Relaxed structures: P-3m1 HfS2(0001) on R-3 ZnPdF6(0001)

7 cells of HfS2(0001) on 4 of ZnPdF6(0001), with [1-540] along [1-210]; the film is strained by +1.3% and +1.3% in the plane and −0.7% along its normal. The learned potential PET-MAD placed the film on the substrate, for up to three pairs of terminations. DFT then relaxed up to 6 Å on each side of the interface, with the rest of the substrate held and the rest of the film rigid, and the same atoms of each slab alone.

The interface (96 F, 28 Hf, 16 Pd, 56 S and 16 Zn atoms), relaxed in r2SCAN+rVV10:
212
Lattice="-9.7287 0 0 4.8644 -8.4253 0 0 0 53.76" pbc="T T F"
F -3.511 -5.685 7.316
F -5.943 -1.473 7.316
F -0.65 -6.898 7.373
F -5.75 -4.311 7.406
F -0.655 -4.276 7.431
F -3.082 -2.685 7.373
F -8.183 -0.099 7.406
F -3.087 -0.063 7.431
F 3.942 -7.001 7.454
F 1.652 -5.588 7.507
F 1.51 -2.788 7.454
F -0.78 -1.376 7.507
Zn -2.376 -6.986 8.222
Zn -4.808 -2.773 8.222
Pd -5.026 -5.69 8.498
Pd 0.124 -5.559 8.522
Pd -7.458 -1.477 8.498
Pd -2.308 -1.346 8.522
F -4.072 -7.016 9.58
F -1.628 -5.615 9.568
F -4.124 -4.224 9.561
F -6.505 -2.804 9.58
F -4.06 -1.403 9.568
F -6.556 -0.012 9.561
F 0.776 -6.996 9.712
F 3.252 -5.644 9.743
F 0.823 -4.231 9.72
F -1.656 -2.784 9.712
F 0.82 -1.431 9.743
F -1.609 -0.018 9.72
Zn 0.018 -8.401 10.856
Zn -2.415 -4.188 10.856
Zn 2.417 -4.228 10.889
Zn -0.016 -0.015 10.889
F -3.228 -8.367 11.994
F 1.636 -8.367 11.994
F -0.869 -7.038 11.994
F 3.995 -7.038 11.994
F -3.199 -5.659 11.994
F 1.665 -5.659 11.994
F -5.66 -4.154 11.994
F -0.796 -4.154 11.994
F -3.301 -2.825 11.994
F 1.563 -2.825 11.994
F -5.632 -1.446 11.994
F -0.767 -1.446 11.994
Pd -2.432 -7.021 13.112
Pd 2.432 -7.021 13.112
Pd -4.864 -2.808 13.112
Pd 0 -2.808 13.112
F -1.665 -8.383 14.231
F 3.2 -8.383 14.231
F -3.995 -7.005 14.231
F 0.869 -7.005 14.231
F -1.636 -5.676 14.231
F 3.228 -5.676 14.231
F -4.097 -4.17 14.231
F 0.767 -4.17 14.231
F -6.428 -2.792 14.231
F -1.563 -2.792 14.231
F -4.068 -1.463 14.231
F 0.796 -1.463 14.231
Zn -4.864 -5.617 15.387
Zn 0 -5.617 15.387
Zn -7.296 -1.404 15.387
Zn -2.432 -1.404 15.387
F -5.632 -7.063 16.544
F -0.767 -7.063 16.544
F -3.228 -5.558 16.544
F 1.636 -5.558 16.544
F -5.733 -4.229 16.544
F -0.869 -4.229 16.544
F -8.064 -2.851 16.544
F -3.2 -2.851 16.544
F -5.66 -1.345 16.544
F -0.796 -1.345 16.544
F -8.166 -0.017 16.544
F -3.301 -0.017 16.544
Pd -2.432 -4.213 17.662
Pd 2.432 -4.213 17.662
Pd -4.864 0 17.662
Pd 0 0 17.662
F -1.563 -8.409 18.78
F 3.301 -8.409 18.78
F -4.069 -7.08 18.78
F 0.796 -7.08 18.78
F -1.665 -5.575 18.78
F 3.2 -5.575 18.78
F -3.995 -4.196 18.78
F 0.869 -4.196 18.78
F -6.501 -2.867 18.78
F -1.636 -2.867 18.78
F -4.097 -1.362 18.78
F 0.767 -1.362 18.78
Zn -2.457 -7.045 19.946
Zn 2.45 -7.005 19.902
Zn -4.874 -2.829 19.941
Zn 0.009 -2.791 19.902
F 1.606 -5.564 20.986
F -5.66 -4.253 21.019
F -0.81 -1.376 21.037
F 4.043 -7.017 21.056
F 1.587 -2.802 21.074
F -8.088 -0.025 21.072
F -0.74 -7.007 21.168
F -3.241 -5.62 21.232
F -0.818 -4.202 21.187
F -3.173 -2.796 21.22
F -5.696 -1.417 21.203
F -3.228 -0.013 21.157
Pd -5.013 -5.66 22.234
Pd 0.156 -5.541 22.235
Pd -7.441 -1.466 22.255
Pd -2.275 -1.331 22.272
Zn -4.925 -0.031 22.509
Zn -2.502 -4.251 22.598
F 3.153 -5.621 23.207
F 3.348 -8.422 23.298
F 0.92 -6.937 23.288
F 0.891 -4.243 23.325
F 0.759 -1.441 23.288
F -4.264 -6.91 23.402
F -1.354 -5.573 23.443
F -4.266 -4.294 23.378
F -6.685 -2.758 23.362
F -1.557 -2.724 23.389
F -3.815 -1.326 23.449
F -6.636 -0.129 23.401
S -3.495 -8.353 26.117
S -0.021 -7.154 26.136
S -6.28 -5.954 26.121
S -2.793 -4.726 26.118
S 0.672 -3.529 26.115
S -5.564 -2.325 26.124
S -2.108 -1.127 26.147
Hf 2.071 -7.548 27.541
Hf -4.194 -6.35 27.505
Hf -0.708 -5.137 27.529
Hf -6.963 -3.94 27.499
Hf -0.017 -1.529 27.522
Hf -6.286 -0.33 27.532
Hf -3.497 -2.725 27.551
S -2.111 -6.739 28.946
S 1.372 -5.533 28.95
S -4.887 -4.347 28.944
S -7.663 -1.942 28.948
S 4.159 -7.947 28.954
S -1.403 -3.139 28.959
S -4.196 -0.723 28.967
S -3.504 -8.357 31.935
S -0.029 -7.154 31.935
S -6.283 -5.95 31.935
S -2.809 -4.746 31.935
S 0.666 -3.543 31.935
S -5.588 -2.339 31.935
S -2.114 -1.135 31.935
Hf 2.056 -7.553 33.35
Hf -4.199 -6.349 33.35
Hf -0.724 -5.145 33.35
Hf -6.978 -3.942 33.35
Hf -3.504 -2.738 33.35
Hf -0.029 -1.534 33.35
Hf -6.283 -0.331 33.35
S 4.138 -7.953 34.763
S -2.116 -6.749 34.763
S 1.359 -5.545 34.763
S -4.895 -4.342 34.763
S -1.421 -3.138 34.763
S -7.675 -1.935 34.763
S -4.2 -0.731 34.763
S -3.504 -8.357 37.779
S -0.029 -7.154 37.779
S -6.283 -5.95 37.779
S -2.809 -4.746 37.779
S 0.666 -3.543 37.779
S -5.588 -2.339 37.779
S -2.114 -1.135 37.779
Hf 2.056 -7.553 39.193
Hf -4.199 -6.349 39.193
Hf -0.724 -5.145 39.193
Hf -6.978 -3.942 39.193
Hf -3.504 -2.738 39.193
Hf -0.029 -1.534 39.193
Hf -6.283 -0.331 39.193
S 4.138 -7.953 40.607
S -2.116 -6.749 40.607
S 1.359 -5.545 40.607
S -4.895 -4.342 40.607
S -1.421 -3.138 40.607
S -7.675 -1.935 40.607
S -4.2 -0.731 40.607
S -3.501 -8.353 43.617
S -0.026 -7.149 43.617
S -6.281 -5.946 43.617
S -2.806 -4.742 43.617
S 0.668 -3.538 43.617
S -5.586 -2.335 43.617
S -2.111 -1.131 43.617
Hf 2.057 -7.554 45.03
Hf -4.198 -6.35 45.03
Hf -0.723 -5.147 45.03
Hf -6.977 -3.943 45.03
Hf -3.503 -2.74 45.03
Hf -0.028 -1.536 45.03
Hf -6.282 -0.332 45.03
S 4.143 -7.949 46.442
S -2.111 -6.745 46.442
S 1.364 -5.542 46.442
S -4.891 -4.338 46.442
S -1.416 -3.134 46.442
S -7.67 -1.931 46.442
S -4.196 -0.727 46.442

The strained slab of P-3m1 HfS2(0001) alone (28 Hf and 56 S atoms), relaxed in r2SCAN+rVV10:
84
Lattice="-9.7287 0 0 4.8644 -8.4253 0 0 0 33.6" pbc="T T F"
S -3.513 -8.36 6.636
S -0.039 -7.156 6.637
S 3.436 -5.953 6.637
S -2.818 -4.748 6.636
S 0.656 -3.545 6.635
S -5.598 -2.341 6.636
S -2.124 -1.137 6.637
Hf -0.731 -5.154 8.049
Hf -6.986 -3.948 8.047
Hf -0.039 -1.541 8.05
Hf 2.047 -7.56 8.053
Hf -4.207 -6.355 8.05
Hf -3.511 -2.746 8.05
Hf -6.293 -0.339 8.051
S 4.131 -7.957 9.463
S -2.123 -6.753 9.462
S 1.351 -5.548 9.462
S -4.904 -4.346 9.461
S -1.429 -3.143 9.461
S -7.683 -1.94 9.462
S -4.209 -0.736 9.462
S -3.514 -8.351 12.458
S -0.039 -7.147 12.458
S -6.294 -5.944 12.458
S -2.819 -4.74 12.458
S 0.655 -3.537 12.458
S -5.599 -2.333 12.458
S -2.124 -1.129 12.458
Hf 2.045 -7.546 13.873
Hf -4.209 -6.343 13.873
Hf -0.734 -5.139 13.873
Hf -6.989 -3.936 13.873
Hf -3.514 -2.732 13.873
Hf -0.04 -1.528 13.873
Hf -6.294 -0.325 13.873
S 4.128 -7.947 15.286
S -2.126 -6.743 15.286
S 1.349 -5.539 15.286
S -4.906 -4.336 15.286
S -1.431 -3.132 15.286
S -7.685 -1.929 15.286
S -4.211 -0.725 15.286
S -3.514 -8.351 18.302
S -0.039 -7.147 18.302
S -6.294 -5.944 18.302
S -2.819 -4.74 18.302
S 0.655 -3.537 18.302
S -5.599 -2.333 18.302
S -2.124 -1.129 18.302
Hf 2.045 -7.546 19.716
Hf -4.209 -6.343 19.716
Hf -0.734 -5.139 19.716
Hf -6.989 -3.936 19.716
Hf -3.514 -2.732 19.716
Hf -0.04 -1.528 19.716
Hf -6.294 -0.325 19.716
S 4.128 -7.947 21.13
S -2.126 -6.743 21.13
S 1.349 -5.539 21.13
S -4.906 -4.336 21.13
S -1.431 -3.132 21.13
S -7.685 -1.929 21.13
S -4.211 -0.725 21.13
S -3.511 -8.347 24.14
S -0.037 -7.143 24.14
S -6.291 -5.94 24.14
S -2.816 -4.736 24.14
S 0.658 -3.532 24.14
S -5.596 -2.329 24.14
S -2.122 -1.125 24.14
Hf 2.046 -7.548 25.552
Hf -4.208 -6.344 25.552
Hf -0.733 -5.141 25.552
Hf -6.988 -3.937 25.552
Hf -3.513 -2.734 25.552
Hf -0.039 -1.53 25.552
Hf -6.293 -0.326 25.552
S 4.133 -7.943 26.965
S -2.121 -6.739 26.965
S 1.353 -5.535 26.965
S -4.901 -4.332 26.965
S -1.426 -3.128 26.965
S -7.681 -1.925 26.965
S -4.206 -0.721 26.965
